Relaxed structures from a DFT study of N on O's site next to interstitial H in In2O3 (Ia-3)

They can include metastable forms and reference structures, such as a clean host or a free molecule. Learned potentials proposed many of the starting structures, and made any amorphous part.

A periodic cell (HIn64NO95), relaxed in r2SCAN:
161
Lattice="-10.1569 0 10.1569 -10.1569 0 -10.1569 0 -10.1569 -10.1569" pbc="T T T"
In -10.494 -10.144 -17.77
O -8.957 -9.032 -16.799
O -11.727 -8.957 -16.352
In -10.155 -7.611 -15.577
In -7.618 -9.808 -15.233
O -13.667 -8.959 -14.12
O -9.042 -8.584 -14.036
O -11.276 -6.65 -14.039
O -6.278 -9.037 -13.665
In -12.697 -7.623 -12.697
In -7.62 -7.615 -12.695
In -10.503 -5.083 -12.7
O -11.355 -9.049 -11.727
O -8.961 -6.194 -11.726
O -14.121 -8.59 -11.354
O -3.969 -8.571 -11.358
O -6.196 -6.647 -11.354
O -11.277 -3.531 -11.367
O -8.587 -8.959 -11.273
O -11.728 -6.292 -11.276
In -10.157 -7.622 -10.501
In -12.696 -9.814 -10.155
In -2.548 -9.741 -10.17
In -7.617 -5.423 -10.158
In -12.696 -4.76 -10.156
In -15.238 -7.624 -9.813
In -5.086 -7.607 -9.806
In -10.13 -2.567 -9.819
N -11.839 -1.319 -9.202
O -16.809 -8.961 -9.039
O -6.649 -8.961 -9.04
O -11.272 -8.588 -8.958
O -9.034 -6.655 -8.961
O -13.672 -6.293 -9.04
O -3.505 -6.269 -9.039
O -8.577 -3.881 -9.035
O -14.129 -3.527 -8.966
O -1.094 -8.591 -8.939
O -14.04 -9.048 -8.586
O -3.89 -9.01 -8.578
O -16.436 -6.196 -8.587
O -6.277 -6.191 -8.583
O -11.357 -4.032 -8.582
O -8.973 -1.1 -8.574
In -17.773 -7.615 -7.616
In -12.699 -7.624 -7.615
In -7.616 -7.623 -7.616
In -2.539 -7.607 -7.609
In -14.894 -5.081 -7.622
In -9.811 -5.097 -7.614
In -4.735 -5.074 -7.618
In -12.684 -2.565 -7.587
In -7.625 -2.534 -7.609
O -8.961 -9.043 -6.646
O -11.353 -6.213 -6.636
O -1.196 -6.19 -6.647
O -16.43 -3.962 -6.648
O -6.28 -3.961 -6.649
O -14.042 -1.115 -6.63
O -16.35 -8.586 -6.276
O -6.194 -8.588 -6.274
O -14.121 -6.647 -6.276
O -3.966 -6.645 -6.272
O -9.046 -3.513 -6.275
O -11.251 -1.547 -6.292
O -11.729 -8.966 -6.192
O -18.743 -6.272 -6.194
O -8.584 -6.28 -6.192
O -13.665 -3.883 -6.188
O -3.51 -3.881 -6.197
O -6.652 -1.195 -6.192
In -10.158 -7.625 -5.417
In -15.238 -2.534 -5.42
In -5.082 -2.541 -5.428
In -7.619 -9.814 -5.077
In -12.692 -5.426 -5.079
In -2.544 -5.423 -5.078
In -17.774 -4.731 -5.079
In -7.619 -4.735 -5.078
In -12.698 -0.34 -5.078
In -15.237 -7.615 -4.735
In -5.081 -7.619 -4.733
In -10.154 -2.535 -4.736
O -13.668 -8.958 -3.962
O -16.806 -6.274 -3.962
O -6.652 -6.277 -3.962
O -11.726 -3.876 -3.97
O -1.571 -3.882 -3.974
O -8.587 -1.194 -3.964
O -9.043 -8.591 -3.877
O -11.269 -6.642 -3.878
O -16.35 -3.507 -3.882
O -6.196 -3.509 -3.882
O -14.119 -1.571 -3.876
O -3.966 -1.572 -3.894
O -6.276 -9.043 -3.507
O -14.039 -6.189 -3.511
O -3.883 -6.197 -3.507
O -19.117 -3.964 -3.51
O -8.961 -3.961 -3.509
O -11.355 -1.115 -3.517
In -2.548 -2.551 -2.554
In -12.696 -7.606 -2.548
In -7.619 -7.621 -2.539
In -15.58 -5.077 -2.539
In -10.5 -5.074 -2.538
In -5.426 -5.082 -2.541
In -17.77 -2.539 -2.543
In -12.696 -2.538 -2.54
In -7.621 -2.539 -2.541
In -14.89 -0.001 -2.538
In -9.813 0 -2.54
In -4.742 -0.003 -2.547
O -11.349 -9.012 -1.581
O -8.958 -6.193 -1.572
O -14.038 -3.962 -1.571
O -3.882 -3.97 -1.571
O -16.427 -1.115 -1.568
O -6.288 -1.114 -1.574
O -6.196 -6.652 -1.197
O -11.273 -3.505 -1.199
O -19.178 -1.578 -1.199
O -9.046 -1.57 -1.198
O -8.588 -8.962 -1.113
O -11.727 -6.271 -1.11
O -16.805 -3.882 -1.116
O -6.654 -3.884 -1.121
O -13.662 -1.2 -1.113
O -3.536 -1.196 -1.146
In -10.15 -7.611 -0.345
In -15.237 -2.538 -0.344
In -5.091 -2.548 -0.349
In -7.617 -5.423 0.001
In -12.696 -4.729 0
In -17.776 -0.345 0.001
In -7.619 -0.344 0
In -10.157 -2.538 0.345
H -2.29 -1.828 0.307
O -8.585 -3.88 1.115
O -11.726 -1.198 1.118
O -9.041 -6.646 1.198
O -14.121 -3.504 1.197
O -16.362 -1.572 1.199
O -6.191 -1.569 1.196
O -11.353 -3.96 1.57
O -8.959 -1.115 1.57
In -9.811 -5.074 2.54
In -12.696 -2.538 2.54
In -7.616 -2.538 2.538
In -15.583 -0.002 2.539
In -10.502 -0.002 2.541
In -5.416 0 2.54
O -14.041 -1.117 3.504
O -9.039 -3.505 3.88
O -11.274 -1.572 3.883
O -6.652 -1.196 3.961
In -12.699 -0.346 5.079
In -10.156 -2.539 5.423
O -8.589 -1.197 6.195
O -11.357 -1.118 6.655
In -9.815 -0.005 7.626
